Relaxed surfaces of TiCuPt2 (P4/mmm)

Miller indices refer to the conventional cell with roughly a = 3.9 Å, c = 3.7 Å. A slab's termination, or an adsorbate's site, needn't be the most stable one. Unless it was free, the lattice is the bulk crystal's, which may come from another functional.

A (111) slab (4 Cu, 8 Pt and 4 Ti atoms), relaxed in RPBE:
16
Lattice="5.4749 0 0 -2.545 4.8474 0 0 0 21.4685" pbc="T T F"
Cu 4.146 0.803 7.32
Pt 1.432 0.779 7.361
Ti 0.158 3.213 7.407
Pt 2.905 3.217 7.361
Ti 2.571 1.755 9.433
Pt -0.176 1.756 9.627
Cu -1.444 4.182 9.63
Pt 1.294 4.187 9.627
Pt 2.336 0.248 11.841
Cu 1.059 2.669 11.838
Pt 3.796 2.664 11.841
Ti 5.064 0.248 12.035
Pt 0.728 1.224 14.108
Cu 3.489 1.2 14.148
Ti -0.543 3.638 14.061
Pt 2.184 3.634 14.108

A (111) slab with CO added as an adsorbate (1 C, 4 Cu, 1 O, 8 Pt and 4 Ti atoms), relaxed in RPBE with the first 8 atoms held:
18
Lattice="5.4749 0 0 -2.545 4.8474 0 0 0 21.4685" pbc="T T F"
Pt 1.432 0.779 6.111
Cu 4.146 0.803 6.07
Pt 2.905 3.217 6.111
Ti 0.158 3.213 6.157
Ti 2.571 1.755 8.183
Pt -0.176 1.756 8.377
Cu -1.444 4.182 8.38
Pt 1.294 4.187 8.377
Pt 2.343 0.243 10.583
Cu 1.063 2.667 10.576
Pt 3.806 2.661 10.583
Ti 5.086 0.235 10.76
Pt 0.758 1.209 12.819
Pt 2.209 3.611 12.819
Cu 3.51 1.183 12.865
Ti -0.512 3.607 12.94
C -0.171 3.334 15.021
O -0.004 3.193 16.153
